Relaxed structures: Fm-3m CaF2(110) on P2/c Lu2WO6(101)

4 cells of CaF2(110) on 1 of Lu2WO6(101), with [001] along [010]; the film is strained by −3.0% and −4.0% in the plane and +3.1% along its normal. The learned potential PET-MAD placed the film on the substrate, for up to three pairs of terminations. DFT then relaxed up to 6 Å on each side of the interface, with the rest of the substrate held and the rest of the film rigid, and the same atoms of each slab alone.

The interface (40 Ca, 80 F, 28 Lu, 84 O and 14 W atoms), relaxed in r2SCAN+rVV10:
246
Lattice="5.2086 0 0 0 14.8851 0 0 0 51.84" pbc="T T F"
O 0.003 14.455 6.558
O 2.582 0.904 6.699
O 5.133 2.241 6.866
O 2.532 4.405 6.898
O 2.77 9.547 7.025
O 4.691 11.52 6.986
W 4.18 0.821 7.426
Lu 1.743 2.765 7.85
Lu 3.927 5.226 8.05
W 3.742 10.599 8.144
Lu 0.681 13.131 8.07
Lu 1.467 8.245 8.189
O 4.979 9.341 8.761
O 2.432 11.785 8.773
O 4.326 14.359 8.842
O 3.515 1.955 8.898
O 2.643 6.695 8.914
O 0.354 4.229 8.976
O 0.108 6.708 9.382
O 2.515 9.281 9.62
O 4.926 11.771 9.581
O 0.8 1.724 9.805
O 2.875 4.411 9.767
O 1.746 14.239 9.752
W 1.37 5.447 10.153
Lu 3.564 13.221 10.475
Lu 4.298 2.932 10.655
Lu 3.667 7.785 10.71
Lu 1.172 10.566 10.676
W 1.281 0.55 11.097
O 1.847 6.698 11.436
O 0.731 4.371 11.464
O 5.031 9.175 11.639
O 5.048 14.352 11.607
O 2.697 1.733 11.704
O 2.789 11.588 11.742
O 2.411 14.234 12.242
O 0.185 1.783 12.348
O 2.504 9.187 12.324
O 3.386 4.293 12.431
O 0.165 11.478 12.432
O 4.481 6.648 12.532
W 3.932 10.377 12.898
Lu 1.641 3.17 13.182
Lu 3.966 0.46 13.349
Lu 0.957 7.903 13.349
Lu 1.641 12.636 13.516
W 3.932 5.429 13.8
O 4.481 9.158 14.166
O 0.165 4.328 14.266
O 3.386 11.513 14.267
O 0.185 14.023 14.349
O 2.504 6.619 14.374
O 2.411 1.572 14.455
O 2.797 4.208 14.929
O 5.023 6.642 15.035
O 2.705 14.046 15.011
O 5.043 1.452 15.119
O 1.823 9.152 15.118
O 0.727 11.507 15.219
W 1.277 0.351 15.585
Lu 3.568 8.029 15.869
Lu 1.242 5.32 16.036
Lu 4.252 12.762 16.036
Lu 3.568 2.61 16.203
W 1.277 10.288 16.486
O 0.727 14.017 16.853
O 1.823 1.487 16.954
O 5.023 3.997 17.036
O 5.043 9.187 16.953
O 2.797 6.431 17.142
O 2.705 11.478 17.061
O 2.411 9.067 17.616
O 2.504 4.02 17.698
O 0.185 11.502 17.722
O 0.165 6.311 17.805
O 3.386 14.012 17.805
O 4.481 1.481 17.906
W 3.932 5.21 18.272
Lu 1.641 12.889 18.556
Lu 0.957 2.737 18.723
Lu 3.966 10.179 18.723
Lu 1.641 7.469 18.889
W 3.932 0.263 19.173
O 4.481 3.992 19.54
O 3.386 6.346 19.641
O 0.165 14.047 19.64
O 0.185 8.856 19.723
O 2.529 1.461 19.752
O 2.467 11.333 19.834
O 2.711 8.905 20.314
O 2.782 13.952 20.311
O 5.035 1.483 20.415
O 5.1 11.199 20.452
O 1.877 3.939 20.6
O 0.749 6.31 20.606
W 1.321 10.114 20.963
Lu 3.634 2.824 21.347
Lu 4.303 7.673 21.324
Lu 1.2 0.134 21.391
Lu 3.592 12.327 21.566
W 1.34 5.156 21.888
O 0.812 8.879 22.208
O 2.84 6.272 22.334
O 1.865 11.222 22.337
O 5.143 3.997 22.446
O 2.518 1.381 22.537
O 4.927 13.814 22.469
O 3.542 8.782 22.973
O 4.544 11.23 23.143
O 2.425 13.726 23.06
O 4.972 1.372 23.22
O 2.425 3.979 23.205
O 0.381 6.354 23.156
W 3.708 0.085 23.693
Lu 1.859 7.834 23.925
Lu 3.955 5.287 23.984
Lu 0.751 12.543 24.142
Lu 1.333 2.449 24.159
W 4.288 9.839 24.414
O 2.629 0.817 25.001
O 0.135 8.509 24.977
O 4.652 14.122 25.012
F 4.613 3.698 25.249
O 2.919 6.556 25.209
O 2.69 9.699 25.199
O 5.008 11.136 25.535
F 2.091 12.755 25.869
F 1.665 2.942 26.169
Ca 3.279 14.518 26.932
Ca 3.13 10.923 27.213
Ca 3.426 3.491 27.284
Ca 3.134 7.414 27.307
F 4.402 1.518 27.451
F 1.787 9.095 27.53
F 2.353 5.35 27.741
F 4.373 9.167 27.654
F 4.3 12.787 27.688
F 1.768 14.672 28.643
F 4.661 3.629 29.205
F 4.588 6.962 29.15
F 1.971 11.155 29.229
Ca 0.551 1.584 29.305
F 2.094 3.242 29.264
Ca 0.604 9.117 29.337
Ca 0.889 5.349 29.439
Ca 0.498 12.84 29.398
F 1.998 7.288 29.489
F 4.557 10.961 29.548
F 4.419 14.701 29.514
F 1.93 1.563 31.276
F 4.617 1.691 31.338
Ca 3.304 3.477 31.306
F 4.667 5.332 31.336
Ca 3.31 7.226 31.316
F 4.583 9.034 31.347
F 1.937 9.128 31.344
Ca 3.23 10.96 31.309
F 1.904 12.914 31.276
F 2.027 5.308 31.36
F 4.561 12.819 31.431
Ca 3.295 14.671 31.413
Ca 0.683 1.642 33.314
F 2.011 3.503 33.314
F 4.565 3.502 33.314
Ca 0.683 5.364 33.314
F 2.011 7.224 33.314
F 4.565 7.223 33.314
Ca 0.683 9.085 33.314
F 2.011 10.945 33.314
F 4.565 10.944 33.314
Ca 0.683 12.806 33.314
F 2.011 14.666 33.314
F 4.565 14.666 33.314
F 1.96 1.641 35.293
F 4.615 1.642 35.293
Ca 3.288 3.503 35.293
F 1.96 5.363 35.293
F 4.615 5.363 35.293
Ca 3.288 7.224 35.293
F 1.96 9.084 35.293
F 4.615 9.085 35.293
Ca 3.288 10.945 35.293
F 1.96 12.805 35.293
F 4.615 12.806 35.293
Ca 3.288 14.667 35.293
Ca 0.683 1.642 37.272
F 2.011 3.503 37.271
F 4.565 3.502 37.272
Ca 0.683 5.364 37.272
F 2.011 7.224 37.271
F 4.565 7.223 37.272
Ca 0.683 9.085 37.272
F 2.011 10.945 37.271
F 4.565 10.944 37.272
Ca 0.683 12.806 37.272
F 2.011 14.666 37.271
F 4.565 14.666 37.272
F 1.96 1.641 39.251
F 4.615 1.642 39.25
Ca 3.288 3.503 39.251
F 1.96 5.363 39.251
F 4.615 5.363 39.25
Ca 3.288 7.224 39.251
F 1.96 9.084 39.251
F 4.615 9.085 39.25
Ca 3.288 10.945 39.251
F 1.96 12.805 39.251
F 4.615 12.806 39.25
Ca 3.288 14.667 39.251
Ca 0.684 1.641 41.21
F 2.015 3.501 41.237
F 4.563 3.501 41.238
Ca 0.684 5.362 41.21
F 2.015 7.222 41.237
F 4.563 7.222 41.238
Ca 0.684 9.083 41.21
F 2.015 10.944 41.237
F 4.563 10.944 41.238
Ca 0.684 12.805 41.21
F 2.015 14.665 41.237
F 4.563 14.665 41.238
F 1.964 1.639 43.185
F 4.61 1.639 43.188
F 1.964 5.361 43.185
F 4.61 5.36 43.188
F 1.964 9.082 43.185
F 4.61 9.082 43.188
F 1.964 12.803 43.185
F 4.61 12.803 43.188
Ca 3.287 3.5 43.278
Ca 3.287 7.221 43.278
Ca 3.287 10.942 43.278
Ca 3.287 14.664 43.278
Ca 0.684 1.638 45.033
Ca 0.684 5.359 45.033
Ca 0.684 9.081 45.033
Ca 0.684 12.802 45.033
F 1.966 3.499 45.211
F 4.612 3.498 45.215
F 1.966 7.221 45.211
F 4.612 7.22 45.215
F 1.966 10.942 45.211
F 4.612 10.941 45.215
F 1.966 14.663 45.211
F 4.612 14.662 45.215

The strained slab of Fm-3m CaF2(110) alone (40 Ca and 80 F atoms), relaxed in r2SCAN+rVV10:
120
Lattice="5.2086 0 0 0 14.8851 0 0 0 32" pbc="T T F"
F 2.023 1.65 7.092
F 4.589 1.65 7.092
F 2.023 5.372 7.092
F 4.589 5.371 7.092
F 2.023 9.093 7.092
F 4.589 9.093 7.092
F 2.023 12.814 7.092
F 4.589 12.814 7.092
Ca 3.306 3.511 7.253
Ca 3.306 7.232 7.253
Ca 3.306 10.954 7.253
Ca 3.306 14.675 7.253
Ca 0.702 1.651 9.018
Ca 0.702 5.372 9.018
Ca 0.702 9.093 9.018
Ca 0.702 12.814 9.018
F 2.024 3.511 9.105
F 4.588 3.511 9.105
F 2.024 7.232 9.105
F 4.588 7.232 9.105
F 2.024 10.954 9.105
F 4.588 10.954 9.105
F 2.024 14.675 9.105
F 4.588 14.675 9.105
F 1.977 1.651 11.05
F 4.634 1.651 11.05
Ca 3.306 3.512 11.079
F 1.977 5.372 11.05
F 4.634 5.372 11.05
Ca 3.306 7.233 11.079
F 1.977 9.094 11.05
F 4.634 9.094 11.05
Ca 3.306 10.954 11.079
F 1.977 12.815 11.05
F 4.634 12.815 11.05
Ca 3.306 14.676 11.079
Ca 0.701 1.652 13.031
F 2.028 3.513 13.031
F 4.582 3.512 13.031
Ca 0.701 5.374 13.031
F 2.028 7.234 13.031
F 4.582 7.233 13.031
Ca 0.701 9.095 13.031
F 2.028 10.955 13.031
F 4.582 10.955 13.031
Ca 0.701 12.816 13.031
F 2.028 14.677 13.031
F 4.582 14.676 13.031
F 1.978 1.651 15.01
F 4.632 1.652 15.01
Ca 3.305 3.513 15.01
F 1.978 5.373 15.01
F 4.632 5.373 15.01
Ca 3.305 7.234 15.01
F 1.978 9.094 15.01
F 4.632 9.095 15.01
Ca 3.305 10.955 15.01
F 1.978 12.815 15.01
F 4.632 12.816 15.01
Ca 3.305 14.677 15.01
Ca 0.701 1.652 16.989
F 2.028 3.513 16.988
F 4.582 3.512 16.989
Ca 0.701 5.374 16.989
F 2.028 7.234 16.988
F 4.582 7.233 16.989
Ca 0.701 9.095 16.989
F 2.028 10.955 16.988
F 4.582 10.955 16.989
Ca 0.701 12.816 16.989
F 2.028 14.677 16.988
F 4.582 14.676 16.989
F 1.978 1.651 18.968
F 4.632 1.652 18.967
Ca 3.305 3.513 18.968
F 1.978 5.373 18.968
F 4.632 5.373 18.967
Ca 3.305 7.234 18.968
F 1.978 9.094 18.968
F 4.632 9.095 18.967
Ca 3.305 10.955 18.968
F 1.978 12.815 18.968
F 4.632 12.816 18.967
Ca 3.305 14.677 18.968
Ca 0.702 1.651 20.927
Ca 0.702 5.372 20.927
Ca 0.702 9.094 20.927
Ca 0.702 12.815 20.927
F 2.033 3.511 20.954
F 4.58 3.511 20.955
F 2.033 7.232 20.954
F 4.58 7.232 20.955
F 2.033 10.954 20.954
F 4.58 10.954 20.955
F 2.033 14.675 20.954
F 4.58 14.675 20.955
F 1.981 1.649 22.902
F 4.628 1.649 22.904
F 1.981 5.371 22.902
F 4.628 5.37 22.904
F 1.981 9.092 22.902
F 4.628 9.092 22.904
F 1.981 12.813 22.902
F 4.628 12.813 22.904
Ca 3.305 3.51 22.995
Ca 3.305 7.231 22.995
Ca 3.305 10.952 22.995
Ca 3.305 14.674 22.995
Ca 0.701 1.648 24.75
Ca 0.701 5.369 24.75
Ca 0.701 9.091 24.75
Ca 0.701 12.812 24.75
F 1.983 3.509 24.928
F 4.629 3.508 24.932
F 1.983 7.231 24.928
F 4.629 7.23 24.932
F 1.983 10.952 24.928
F 4.629 10.951 24.932
F 1.983 14.673 24.928
F 4.629 14.672 24.932

The interface (40 Ca, 80 F, 28 Lu, 84 O and 14 W atoms), relaxed in r2SCAN+rVV10:
246
Lattice="5.2086 0 0 0 14.8851 0 0 0 51.84" pbc="T T F"
O 2.991 2.24 6.662
O 0.14 6.966 6.869
O 2.94 9.695 6.941
O 2.598 14.404 6.92
O 0.239 1.156 6.97
O 4.887 11.633 7.032
W 3.765 0.77 7.52
Lu 1.447 8.275 7.786
Lu 4.197 5.746 7.957
Lu 1.006 13.185 8.027
Lu 1.475 2.615 8.09
W 3.898 10.627 8.128
O 0.337 4.303 8.682
O 4.512 14.278 8.685
O 2.472 6.706 8.838
O 5.159 9.408 8.773
O 2.625 11.857 8.793
O 3.242 1.659 9.072
O 2.792 4.307 9.49
O 2.664 9.352 9.516
O 5.147 11.844 9.611
O 5.133 6.579 9.694
O 1.838 14.3 9.771
O 0.645 1.72 9.858
W 1.397 5.453 10.098
Lu 3.677 13.162 10.402
Lu 1.234 10.488 10.621
Lu 4.192 2.97 10.674
Lu 3.613 7.866 10.701
W 1.286 0.524 11.129
O 0.748 4.263 11.316
O 1.938 6.59 11.42
O 5.064 14.34 11.609
O 2.678 1.754 11.727
O 5.044 9.162 11.656
O 2.817 11.589 11.727
O 2.411 14.234 12.238
O 0.185 1.783 12.344
O 2.504 9.187 12.319
O 3.386 4.293 12.426
O 0.165 11.478 12.427
O 4.481 6.648 12.527
W 3.932 10.377 12.894
Lu 1.641 3.17 13.177
Lu 3.966 0.46 13.344
Lu 0.957 7.903 13.344
Lu 1.641 12.636 13.511
W 3.932 5.429 13.795
O 4.481 9.158 14.161
O 0.165 4.328 14.261
O 3.386 11.513 14.262
O 0.185 14.023 14.345
O 2.504 6.619 14.369
O 2.411 1.572 14.451
O 2.797 4.208 14.924
O 5.023 6.642 15.03
O 2.705 14.046 15.006
O 5.043 1.452 15.114
O 1.823 9.152 15.113
O 0.727 11.507 15.214
W 1.277 0.351 15.58
Lu 3.568 8.029 15.864
Lu 1.242 5.32 16.031
Lu 4.252 12.762 16.031
Lu 3.568 2.61 16.198
W 1.277 10.288 16.482
O 0.727 14.017 16.848
O 1.823 1.487 16.949
O 5.043 9.187 16.948
O 5.023 3.997 17.031
O 2.797 6.431 17.137
O 2.705 11.478 17.056
O 2.411 9.067 17.611
O 2.504 4.02 17.693
O 0.185 11.502 17.717
O 0.165 6.311 17.801
O 3.386 14.012 17.8
O 4.481 1.481 17.901
W 3.932 5.21 18.267
Lu 1.641 12.889 18.551
Lu 0.957 2.737 18.718
Lu 3.966 10.179 18.718
Lu 1.641 7.469 18.884
W 3.932 0.263 19.168
O 4.481 3.992 19.535
O 3.386 6.346 19.636
O 0.165 14.047 19.635
O 2.517 1.466 19.715
O 0.185 8.856 19.718
O 2.451 11.318 19.838
O 2.674 8.882 20.285
O 2.8 13.934 20.313
O 5.049 1.499 20.399
O 5.079 11.174 20.492
O 1.827 3.95 20.628
O 0.761 6.352 20.663
W 1.319 10.116 20.955
Lu 3.611 2.863 21.27
Lu 4.25 7.622 21.29
Lu 1.26 0.198 21.412
Lu 3.628 12.359 21.626
W 1.268 5.125 21.95
O 0.669 8.904 22.214
O 4.928 4.179 22.338
O 1.858 11.235 22.328
O 2.86 1.254 22.387
O 2.771 6.318 22.428
O 5.057 13.776 22.424
O 3.32 8.981 22.753
O 2.551 13.711 23.081
O 0.103 1.286 23.323
O 2.258 3.996 23.269
O 0.333 6.369 23.266
O 4.614 11.27 23.398
W 3.858 0.151 23.677
Lu 1.752 7.851 23.784
Lu 0.953 12.64 24.046
Lu 3.906 5.27 24.139
W 4.194 9.635 24.252
Lu 1.214 2.622 24.595
O 2.791 0.894 24.941
O 3.55 7.766 24.926
O 0.601 9.266 24.931
O 4.698 14.014 24.972
O 4.76 3.682 25.134
O 3.045 10.435 25.294
F 2.568 5.384 25.846
F 1.933 12.848 25.966
F 1.727 2.543 26.67
Ca 3.337 14.611 26.89
Ca 3.644 3.676 27.126
Ca 3.399 7.435 27.238
F 4.454 1.594 27.319
F 4.774 5.633 27.395
F 4.579 9.287 27.447
Ca 3.176 10.999 27.434
F 1.998 9.128 27.541
F 4.459 12.822 27.494
F 1.872 14.698 28.653
Ca 0.698 1.761 29.041
F 2.057 3.723 29.09
F 2.047 7.127 29.168
F 4.6 3.575 29.256
Ca 0.642 9.205 29.267
F 1.884 11.24 29.256
Ca 0.483 12.981 29.346
Ca 0.608 5.472 29.369
F 4.576 7.37 29.382
F 4.478 11.05 29.417
F 4.486 14.853 29.376
F 1.9 1.722 31.062
Ca 3.231 3.605 31.191
Ca 3.235 7.344 31.234
F 1.902 9.2 31.201
F 1.879 13.041 31.208
F 4.577 1.802 31.282
F 1.9 5.462 31.281
F 4.535 5.458 31.264
F 4.535 9.219 31.312
Ca 3.199 11.08 31.266
F 4.517 12.941 31.311
Ca 3.273 14.835 31.27
Ca 0.631 1.777 33.218
F 1.958 3.637 33.217
F 4.512 3.636 33.217
Ca 0.631 5.498 33.218
F 1.958 7.359 33.217
F 4.512 7.358 33.217
Ca 0.631 9.219 33.218
F 1.958 11.08 33.217
F 4.512 11.079 33.217
Ca 0.631 12.94 33.218
F 1.958 14.801 33.217
F 4.512 14.8 33.217
F 1.908 1.776 35.196
F 4.562 1.777 35.196
Ca 3.235 3.637 35.196
F 1.908 5.497 35.196
F 4.562 5.498 35.196
Ca 3.235 7.359 35.196
F 1.908 9.218 35.196
F 4.562 9.219 35.196
Ca 3.235 11.08 35.196
F 1.908 12.94 35.196
F 4.562 12.94 35.196
Ca 3.235 14.801 35.196
Ca 0.631 1.777 37.175
F 1.958 3.637 37.175
F 4.512 3.636 37.175
Ca 0.631 5.498 37.175
F 1.958 7.359 37.175
F 4.512 7.358 37.175
Ca 0.631 9.219 37.175
F 1.958 11.08 37.175
F 4.512 11.079 37.175
Ca 0.631 12.94 37.175
F 1.958 14.801 37.175
F 4.512 14.8 37.175
F 1.908 1.776 39.154
F 4.562 1.777 39.153
Ca 3.235 3.637 39.154
F 1.908 5.497 39.154
F 4.562 5.498 39.153
Ca 3.235 7.359 39.154
F 1.908 9.218 39.154
F 4.562 9.219 39.153
Ca 3.235 11.08 39.154
F 1.908 12.94 39.154
F 4.562 12.94 39.153
Ca 3.235 14.801 39.154
Ca 0.632 1.775 41.113
F 1.963 3.635 41.14
F 4.51 3.635 41.141
Ca 0.632 5.497 41.113
F 1.963 7.357 41.14
F 4.51 7.357 41.141
Ca 0.632 9.218 41.113
F 1.963 11.078 41.14
F 4.51 11.078 41.141
Ca 0.632 12.939 41.113
F 1.963 14.799 41.14
F 4.51 14.799 41.141
F 1.911 1.774 43.089
F 4.558 1.773 43.091
F 1.911 5.495 43.089
F 4.558 5.495 43.091
F 1.911 9.216 43.089
F 4.558 9.216 43.091
F 1.911 12.938 43.089
F 4.558 12.937 43.091
Ca 3.235 3.634 43.181
Ca 3.235 7.356 43.181
Ca 3.235 11.077 43.181
Ca 3.235 14.798 43.181
Ca 0.631 1.773 44.937
Ca 0.631 5.494 44.937
Ca 0.631 9.215 44.937
Ca 0.631 12.936 44.937
F 1.913 3.634 45.114
F 4.559 3.633 45.118
F 1.913 7.355 45.114
F 4.559 7.354 45.118
F 1.913 11.076 45.114
F 4.559 11.075 45.118
F 1.913 14.798 45.114
F 4.559 14.797 45.118
